Relaxed point defects in La2C2ON4 (C2/c)

Each is one defect in a periodic cell, named by the atoms that it adds and removes. Nearby atoms may have rearranged, and its site needn't be the most stable one. Unless it was free, the lattice is the bulk crystal's, which may come from another functional.

One N vacancy (C20La20N39O10, charge +1), loosely relaxed in r2SCAN:
89
Lattice="8.3284 3.131 -5.9029 6.7699 -9.3931 0.0027 -5.2113 -9.3931 -5.9083" pbc="T T T"
C 5.003 -7.969 -11.165
O 2.702 -6.419 -10.352
N 6.706 -10.414 -10.269
N 5.529 -7.237 -10.327
C 7.298 -11.161 -9.494
C 0.421 -7.986 -9.541
La 7.825 -14.375 -9.311
La 7.839 -8.031 -9.311
N 3.614 -10.141 -9.025
N 3.925 -4.118 -8.828
N 7.948 -11.865 -8.709
N 1.028 -8.657 -8.701
N 7.724 -5.493 -8.664
La 3.525 -7.656 -8.469
La 3.578 -13.874 -8.397
La 10.364 -10.696 -8.386
C 4.232 -10.82 -8.197
C 10.969 -7.653 -8.21
C 4.455 -4.639 -7.915
N 5.91 -14.686 -7.402
O 1.952 -12.368 -7.369
N -0.876 -11.549 -7.414
N 4.787 -11.546 -7.378
O 8.7 -9.227 -7.4
N -2.011 -8.417 -7.394
N 11.511 -8.398 -7.393
N 5.851 -8.322 -7.424
O 1.997 -6.112 -7.366
O 8.733 -2.946 -7.353
N 5.917 -2.097 -7.389
C 6.436 -13.952 -6.567
C -0.346 -10.823 -6.576
C 6.401 -7.616 -6.582
C 6.45 -1.382 -6.542
La 7.081 -10.73 -6.37
La 13.84 -7.605 -6.387
La 0.321 -13.872 -6.33
La 0.311 -7.623 -6.343
La 7.117 -4.415 -6.343
N 2.837 -14.94 -6.057
N 2.829 -8.673 -6.1
N 9.611 -5.507 -6.088
N 2.834 -2.375 -6.081
N 9.621 0.737 -6.092
N 0.283 -16.402 -5.702
N 7.023 -13.259 -5.73
N 0.249 -10.139 -5.736
N 7.009 -6.944 -5.74
N 7.043 -0.711 -5.693
La 2.805 -11.176 -5.453
La -3.956 -8.081 -5.522
La 9.547 -8.03 -5.469
La 2.748 -4.894 -5.438
La 9.599 -1.768 -5.432
C 3.432 -7.972 -5.282
C 3.442 -14.253 -5.227
C 10.216 -4.843 -5.24
C 3.444 -1.7 -5.244
N 5.113 -10.374 -4.455
O 7.923 -9.539 -4.46
N 11.865 -7.261 -4.464
N -1.646 -7.244 -4.517
N 3.976 -7.23 -4.466
N 5.117 -4.162 -4.542
N 3.982 -13.526 -4.396
O 1.185 -12.674 -4.407
O 1.157 -6.414 -4.422
N 10.758 -4.137 -4.392
O 7.946 -3.296 -4.424
N 3.987 -0.98 -4.409
C 5.638 -4.85 -3.662
C 5.652 -11.101 -3.625
C -1.153 -7.953 -3.642
La 6.286 -8.039 -3.423
La -0.479 -4.916 -3.389
La 6.303 -1.793 -3.389
N 2.038 -10.087 -3.127
N 8.823 -6.992 -3.133
N 2.076 -3.87 -3.126
N 6.253 -11.785 -2.79
N 6.222 -5.495 -2.789
La 2.027 -7.576 -2.507
La 2.006 -1.344 -2.53
C 9.43 -7.683 -2.309
C 2.677 -4.537 -2.278
O 7.152 -9.226 -1.491
N 4.344 -8.372 -1.494
N 3.214 -5.248 -1.431
C 4.89 -7.669 -0.645

One La vacancy (C20La19N40O10, charge -3), relaxed in r2SCAN:
89
Lattice="8.3284 3.131 -5.9029 6.7699 -9.3931 0.0027 -5.2113 -9.3931 -5.9083" pbc="T T T"
N 8.363 -13.141 -11.587
C 5.046 -8.04 -11.1
N 6.681 -10.429 -10.412
N 5.601 -7.492 -10.167
O 2.589 -6.566 -10.199
C 7.197 -11.105 -9.525
C 0.428 -7.997 -9.49
La 7.953 -14.317 -9.336
La 7.882 -8.047 -9.263
N 3.672 -10.16 -9.056
N 3.492 -3.824 -8.781
N 1.044 -8.691 -8.673
N 7.854 -5.556 -8.688
N 7.775 -11.741 -8.642
La 3.557 -13.877 -8.428
La 10.362 -10.751 -8.395
La 3.594 -7.592 -8.443
C 4.245 -10.833 -8.197
C 11.049 -7.674 -8.172
C 4.199 -4.572 -8.123
N -1.878 -8.461 -7.597
N 5.889 -14.674 -7.44
O 1.932 -12.271 -7.434
N -0.859 -11.546 -7.398
O 8.765 -9.217 -7.359
N 4.813 -5.359 -7.391
O 8.721 -2.965 -7.404
N 4.76 -11.547 -7.338
N 5.925 -8.478 -7.309
N 11.583 -8.371 -7.316
O 1.925 -6.134 -7.344
N 5.898 -2.135 -7.331
C 6.421 -13.956 -6.6
C -0.335 -10.821 -6.557
C 6.466 -7.7 -6.528
C 6.463 -1.385 -6.538
La 0.31 -13.856 -6.355
La 0.275 -7.617 -6.369
La 7.086 -4.478 -6.403
La 7.097 -10.737 -6.319
La 13.964 -7.475 -6.328
N 2.795 -14.689 -6.15
N 2.847 -8.709 -6.075
N 9.64 -5.508 -6.095
N 2.816 -2.385 -6.05
N 7.016 -13.281 -5.753
N 0.251 -10.138 -5.713
N 7.07 -6.964 -5.743
N 7.082 -0.684 -5.734
La 2.815 -11.221 -5.452
La 2.797 -4.928 -5.513
La 9.569 -1.767 -5.494
La 9.59 -8.034 -5.424
C 3.457 -8.005 -5.266
C 3.411 -14.168 -5.237
C 10.216 -4.824 -5.24
C 3.449 -1.706 -5.239
O 7.976 -9.538 -4.481
N 4.005 -7.261 -4.456
N 5.105 -4.107 -4.506
O 7.921 -3.289 -4.477
O 1.157 -12.676 -4.419
N 5.136 -10.411 -4.432
N 11.844 -7.264 -4.382
N -1.509 -7.155 -4.415
O 1.235 -6.422 -4.441
N 10.728 -4.106 -4.388
N 4.024 -0.982 -4.434
N 3.964 -13.548 -4.311
C 5.663 -11.164 -3.611
C -1.039 -7.942 -3.615
C 5.632 -4.808 -3.646
La 6.336 -8.026 -3.36
La -0.479 -4.94 -3.432
La 6.316 -1.773 -3.419
N 2.083 -3.842 -3.185
N 2.123 -10.143 -3.128
N 8.783 -6.957 -3.117
N 6.246 -11.881 -2.8
N 6.221 -5.464 -2.784
La 2.042 -7.614 -2.537
La 2.022 -1.297 -2.48
C 9.453 -7.686 -2.36
C 2.664 -4.531 -2.345
O 7.071 -9.38 -1.739
N 4.344 -8.362 -1.52
N 3.189 -5.261 -1.506
C 4.786 -7.603 -0.647
N 1.321 -2.361 -0.204

One interstitial C atom (C21La20N40O10, charge +4), loosely relaxed in r2SCAN:
91
Lattice="8.3284 3.131 -5.9029 6.7699 -9.3931 0.0027 -5.2113 -9.3931 -5.9083" pbc="T T T"
C 4.929 -7.994 -11.127
N 6.768 -10.411 -10.369
N 5.503 -7.286 -10.308
O 2.718 -6.396 -10.32
C 7.258 -11.132 -9.497
C 0.437 -7.969 -9.511
N 3.452 -10.257 -9.426
La 7.846 -14.295 -9.317
La 7.84 -8.066 -9.246
N 3.649 -3.81 -9.055
N 1.032 -8.673 -8.68
N 7.828 -5.526 -8.708
N 7.806 -11.798 -8.625
C 4.13 -10.901 -8.52
La 3.629 -13.988 -8.363
La 10.326 -10.705 -8.378
La 3.561 -7.526 -8.406
C 4.263 -4.495 -8.237
C 11.006 -7.725 -8.136
N 4.729 -11.395 -7.633
N 5.898 -14.632 -7.41
O 1.94 -12.336 -7.381
O 8.703 -9.232 -7.357
N -1.987 -8.49 -7.367
N 5.845 -8.446 -7.41
O 1.973 -6.076 -7.403
N 4.819 -5.228 -7.413
O 8.797 -2.945 -7.402
N 11.54 -8.439 -7.291
N -1.133 -11.699 -7.065
N 5.971 -2.01 -7.137
C 6.446 -13.911 -6.575
C 6.394 -7.707 -6.595
La 7.119 -4.606 -6.454
La 0.311 -7.589 -6.37
La 0.461 -13.94 -6.304
C -0.525 -10.899 -6.339
La 7.103 -10.7 -6.304
La 13.818 -7.51 -6.343
C 6.541 -1.519 -6.229
N 2.924 -14.899 -6.082
N 2.806 -8.717 -6.134
N 9.547 -5.496 -6.058
N 2.886 -2.388 -6.081
La 10.169 -1.706 -5.959
N 9.507 0.726 -6.047
N 0.254 -16.41 -5.753
N 7.019 -7.01 -5.786
N 7.051 -13.235 -5.741
N 0.21 -10.141 -5.715
La -3.955 -8.047 -5.46
La 2.858 -4.922 -5.526
La 2.769 -11.175 -5.38
La 9.547 -8.024 -5.434
C 3.442 -8.025 -5.328
C 10.152 -4.772 -5.26
N 7.182 -0.874 -5.299
C 3.502 -14.248 -5.2
C 3.405 -1.708 -5.202
N 5.098 -10.478 -4.474
N 4.005 -7.287 -4.522
N -1.635 -7.224 -4.457
O 1.207 -6.406 -4.472
N 5.247 -3.997 -4.457
N 10.689 -4.005 -4.458
O 1.198 -12.7 -4.402
O 7.877 -9.53 -4.414
N 11.886 -7.227 -4.418
O 7.984 -2.871 -4.446
C 7.948 -1.588 -4.425
N 4.015 -13.556 -4.328
N 3.874 -0.974 -4.327
C 5.808 -4.756 -3.667
C 5.628 -11.165 -3.603
C -1.102 -7.963 -3.638
La -0.387 -4.917 -3.482
La 6.269 -8.014 -3.421
N 2.138 -3.834 -3.159
N 2.07 -10.193 -3.081
N 8.869 -7.027 -3.089
N 6.435 -5.471 -2.878
La 5.733 -1.739 -2.902
N 6.223 -11.814 -2.732
La 2.054 -7.685 -2.625
C 2.878 -4.583 -2.528
La 1.88 -1.311 -2.477
C 9.467 -7.738 -2.273
N 3.5 -5.37 -1.805
O 7.107 -9.205 -1.46
N 4.306 -8.42 -1.504
C 4.853 -7.693 -0.679

One O vacancy (C40La40N80O19, charge +2), relaxed in r2SCAN:
179
Lattice="-1.5585 -12.5241 5.9056 11.9812 -6.2621 5.911 3.6528 9.3931 11.8139" pbc="T T T"
N 2.43 -0.981 1.498
N 0.505 -3.852 2.771
La 0.47 -1.314 3.376
C 1.136 -4.547 3.57
C 1.113 1.717 3.624
N 1.682 -5.279 4.396
N 2.774 -2.151 4.425
O 5.617 -2.957 4.452
N 1.643 0.985 4.458
C 3.328 -1.427 5.248
C 3.271 -7.685 5.257
La 3.978 -4.486 5.459
La 3.976 1.767 5.478
N -0.244 -8.732 5.584
N 6.494 -5.531 5.753
N 3.815 -7.005 6.135
N 3.948 -0.746 6.073
La 6.447 -1.813 6.337
La -0.302 -11.203 6.35
La 6.468 -8.053 6.369
C -0.159 -7.903 6.478
C 7.104 -4.826 6.563
N -0.17 -7.014 7.34
N 1.999 -4.137 7.317
N 7.644 -10.373 7.39
N 1.996 -10.321 7.394
O 4.832 -9.548 7.412
N 8.775 -7.254 7.394
O 11.586 -6.413 7.38
N 7.65 -4.073 7.37
O 4.824 -3.293 7.375
N 1.999 2.149 7.367
O 4.828 2.964 7.371
C 2.532 -11.07 8.211
C 9.313 -7.985 8.223
C 2.506 -4.869 8.168
C 9.647 -1.633 8.25
C 2.549 1.417 8.187
La 3.177 -14.301 8.415
La 9.964 -11.174 8.354
La 9.944 -4.921 8.407
La 3.207 -1.792 8.418
La 3.198 4.476 8.429
La 3.246 -8.09 8.456
N 5.81 -0.741 8.647
N 5.72 -13.253 8.677
N 5.712 -7.013 8.717
N 12.502 -3.849 8.703
N 3.134 -11.772 9.03
N 3.077 -5.558 9.016
N 3.165 0.729 9.009
N 9.913 -8.674 9.056
N 9.925 -2.43 9.141
La 5.697 -10.742 9.303
La 5.676 -4.479 9.306
La 5.666 1.783 9.308
C 6.32 -13.929 9.508
C 6.33 -7.695 9.542
C 6.363 -1.426 9.514
N 6.867 -14.653 10.345
O 10.82 -12.383 10.329
N 8.021 -11.557 10.27
O 4.058 -9.235 10.339
N 1.238 -8.399 10.307
O 10.785 -6.086 10.329
N 7.986 -5.276 10.312
O 4.044 -2.982 10.314
N 1.212 -2.175 10.296
O 4.045 3.288 10.325
N 6.879 -8.424 10.365
N 6.858 -2.15 10.375
N 7.964 0.995 10.366
N 6.875 4.11 10.351
La 9.16 -13.919 11.128
C 1.75 -1.443 11.127
C 8.538 -17.054 11.158
C 8.555 -10.916 11.168
C 1.773 -7.676 11.153
C 8.513 -4.555 11.157
C 8.511 1.723 11.194
La 2.414 1.77 11.334
La 9.177 -7.595 11.359
La 2.4 -4.468 11.362
La 9.131 -1.348 11.432
N 5.004 -11.803 11.65
N 11.708 -8.55 11.629
N 4.935 -5.527 11.627
N 4.937 0.724 11.63
N 4.957 7.001 11.636
N 11.678 -2.416 11.775
N 9.139 -16.353 11.981
N 2.361 -6.999 11.993
N 9.104 -3.877 12.004
N 2.352 -0.757 11.957
N 9.141 2.411 11.999
La 11.745 -10.99 12.08
N 9.162 -10.321 12.07
La 4.905 4.477 12.234
La 4.897 -8.042 12.267
La 11.648 -4.931 12.275
La 4.893 -1.799 12.257
C 5.576 -11.113 12.496
C 12.326 -7.909 12.489
C 5.536 -4.846 12.466
C 5.55 1.413 12.451
C 5.552 7.683 12.474
C 12.302 -1.709 12.577
N 7.208 -7.222 13.244
N 7.862 -13.311 13.281
N 6.083 -10.377 13.343
N 12.873 -7.226 13.344
O 10.033 -6.443 13.296
N 6.075 -4.125 13.302
O 3.254 -3.307 13.274
N 7.198 -0.979 13.289
O 10.026 -0.15 13.315
N 6.095 2.146 13.274
O 3.264 2.976 13.26
N 7.209 5.284 13.287
N 12.862 -0.95 13.357
C 7.743 -7.917 14.098
C 7.733 -1.702 14.128
C 7.753 4.558 14.116
La 8.395 -4.899 14.335
La 8.399 1.351 14.348
La 8.306 -11.011 14.478
N 10.895 -10.302 14.507
N 4.173 -7.005 14.591
N 10.917 -3.867 14.611
N 4.172 -0.755 14.571
N 10.94 2.4 14.608
N 1.585 -5.53 14.94
N 8.361 3.877 14.949
N 8.345 -8.575 14.956
N 8.336 -2.382 14.963
La 4.15 1.772 15.135
La 10.884 -7.61 15.225
La 4.118 -4.481 15.206
La 10.868 -1.344 15.247
La 10.892 4.913 15.206
C 11.503 -10.911 15.398
C 4.777 -7.688 15.424
C 11.528 -4.564 15.428
C 4.765 -1.423 15.424
C 11.535 1.716 15.447
La 10.892 -13.943 15.498
O 9.234 -12.381 16.237
N 6.437 -5.273 16.222
N 12.075 -5.306 16.242
O 2.486 -2.971 16.238
N 13.201 -2.156 16.229
N 6.439 0.993 16.198
N 12.04 -11.56 16.29
O 9.26 -6.097 16.253
N 5.297 -2.133 16.274
O 9.246 0.173 16.274
N 12.067 0.99 16.284
C 6.964 -4.545 17.061
C 13.743 -1.421 17.05
La 7.611 -7.579 17.296
La 7.606 -1.336 17.286
La 14.389 1.789 17.269
N 10.155 -8.667 17.53
N 10.137 -2.394 17.555
N 7.557 -3.862 17.903
N 14.35 -0.729 17.876
La 10.097 -4.918 18.147
La 10.102 -11.162 18.212
C 10.752 -7.982 18.37
C 10.748 -1.709 18.38
N 12.413 -4.092 19.132
N 12.418 -10.389 19.185
N 11.284 -7.258 19.207
O 8.471 -6.413 19.211
C 12.956 -4.844 19.932
C 12.961 -11.113 20.017
La 13.61 -8.079 20.214
N 13.563 -5.546 20.75
N 11.647 -8.396 22.15

N in place of one O atom (C40La40N81O19, charge -1), relaxed in r2SCAN:
180
Lattice="-1.5585 -12.5241 5.9056 11.9812 -6.2621 5.911 3.6528 9.3931 11.8139" pbc="T T T"
N 2.431 -0.997 1.494
N 0.517 -3.862 2.776
La 0.459 -1.346 3.399
C 1.121 -4.553 3.605
C 1.114 1.706 3.61
N 1.668 -5.286 4.424
O 5.586 -2.976 4.428
N 2.778 -2.143 4.41
N 1.649 0.99 4.455
C 3.332 -7.686 5.242
C 3.31 -1.419 5.249
La 3.959 -4.479 5.459
La 3.965 1.789 5.463
N -0.224 -8.684 5.708
N 6.506 -5.53 5.721
N 3.932 -7.003 6.077
N 3.904 -0.736 6.089
La 6.46 -8.053 6.349
La -0.312 -11.185 6.351
La 6.445 -1.789 6.356
C 0.381 -8.005 6.545
C 7.1 -4.851 6.564
N 2.013 -10.401 7.36
N 7.64 -10.378 7.399
O 4.829 -9.562 7.383
N 0.941 -7.294 7.374
N 8.77 -7.246 7.359
O 11.592 -6.44 7.382
N 2.012 -4.121 7.372
N 7.632 -4.13 7.404
O 4.816 -3.297 7.382
N 2.001 2.145 7.371
O 4.817 2.968 7.387
C 2.544 -11.12 8.202
C 9.307 -7.967 8.197
C 2.547 -4.849 8.204
C 9.267 -1.736 8.223
C 2.534 1.418 8.206
La 3.189 -14.316 8.418
La 9.962 -11.179 8.436
La 3.199 -8.053 8.415
La 9.959 -4.911 8.417
La 3.174 -1.791 8.413
La 3.186 4.473 8.412
N 5.727 -13.258 8.689
N 5.73 -6.989 8.67
N 12.499 -3.886 8.674
N 5.704 -0.737 8.692
N 3.136 -11.798 9.047
N 9.905 -8.645 9.037
N 3.145 -5.536 9.04
N 3.129 0.734 9.044
N 9.874 -2.415 9.06
La 5.683 -10.741 9.314
La 5.673 -4.469 9.302
La 5.676 1.785 9.307
C 6.315 -13.95 9.528
C 6.325 -7.67 9.511
C 6.307 -1.418 9.527
O 10.824 -12.362 10.3
N 7.988 -11.513 10.334
O 4.057 -9.238 10.345
N 1.253 -8.418 10.318
N 6.86 -8.393 10.347
O 10.81 -6.085 10.334
N 7.988 -5.259 10.314
O 4.034 -2.97 10.335
N 1.225 -2.136 10.328
N 7.972 0.98 10.341
O 4.045 3.294 10.337
N 6.838 -14.684 10.362
N 6.845 -2.141 10.361
N 6.862 4.12 10.358
C 8.534 -17.078 11.157
C 8.521 -10.768 11.155
C 1.776 -7.686 11.153
C 8.521 -4.541 11.158
C 1.764 -1.413 11.162
C 8.52 1.709 11.162
La 9.196 -13.847 11.426
La 9.173 -7.588 11.371
La 2.404 -4.48 11.362
La 9.183 -1.341 11.364
La 2.413 1.79 11.379
N 4.933 -11.799 11.637
N 11.711 -8.636 11.633
N 4.955 -5.526 11.634
N 4.943 0.728 11.64
N 4.95 6.993 11.63
N 11.702 -2.409 11.656
N 9.134 -16.408 12.001
N 9.109 -10.056 11.973
N 2.364 -6.994 11.993
N 9.115 -3.866 12.004
N 2.365 -0.733 11.999
N 9.126 2.396 11.993
La 11.633 -11.22 12.292
La 4.904 -8.052 12.263
La 11.667 -4.916 12.26
La 4.895 -1.793 12.259
La 4.897 4.47 12.266
C 5.53 -11.108 12.471
C 12.309 -7.966 12.477
C 5.55 -4.845 12.474
C 12.311 -1.719 12.477
C 5.546 1.411 12.474
C 5.547 7.673 12.47
N 7.146 -13.549 13.302
N 10.033 -12.68 13.293
N 6.063 -10.377 13.3
N 7.212 -7.243 13.27
N 12.846 -7.249 13.323
O 10.032 -6.412 13.299
N 6.082 -4.122 13.314
O 3.262 -3.299 13.288
N 7.212 -0.994 13.276
N 12.856 -0.987 13.303
O 10.03 -0.163 13.303
N 6.087 2.136 13.305
O 3.27 2.972 13.282
N 7.216 5.272 13.275
C 7.751 -7.961 14.113
C 7.751 -1.717 14.11
C 7.753 4.544 14.108
La 8.432 -11.215 14.292
La 8.401 -4.92 14.331
La 8.405 1.338 14.32
N 10.954 -10.06 14.614
N 4.17 -6.998 14.59
N 10.946 -3.867 14.599
N 4.179 -0.748 14.585
N 10.94 2.398 14.589
N 1.579 -5.528 14.94
N 8.352 -2.398 14.947
N 8.352 3.86 14.942
N 8.349 -8.632 14.956
La 10.875 -13.847 15.161
La 10.891 -7.593 15.219
La 4.117 -4.477 15.209
La 10.893 -1.344 15.205
La 4.114 1.784 15.216
La 10.889 4.92 15.217
C 11.543 -10.77 15.432
C 4.768 -7.68 15.428
C 11.544 -4.544 15.44
C 4.774 -1.429 15.425
C 11.539 1.714 15.423
N 6.436 -5.274 16.232
O 2.488 -2.973 16.239
N 13.21 -2.139 16.23
O 9.262 0.157 16.245
N 6.449 0.981 16.221
O 9.244 -12.36 16.282
N 12.078 -11.515 16.253
O 9.256 -6.084 16.261
N 12.079 -5.264 16.28
N 5.308 -2.154 16.262
N 12.076 0.988 16.257
C 6.973 -4.549 17.066
C 13.746 -1.414 17.066
La 7.626 -7.61 17.278
La 7.626 -1.345 17.275
La 14.391 1.791 17.277
N 10.16 -2.397 17.543
N 10.156 -8.651 17.552
N 7.571 -3.866 17.903
N 14.343 -0.73 17.903
La 10.107 -11.186 18.149
La 10.115 -4.915 18.18
C 10.757 -7.971 18.388
C 10.758 -1.712 18.379
N 12.427 -10.379 19.181
N 11.297 -7.246 19.222
O 8.477 -6.425 19.203
N 12.429 -4.111 19.197
C 12.962 -11.105 20.014
C 12.973 -4.847 20.019
La 13.612 -8.047 20.237
N 13.581 -5.541 20.838
N 11.65 -8.403 22.128
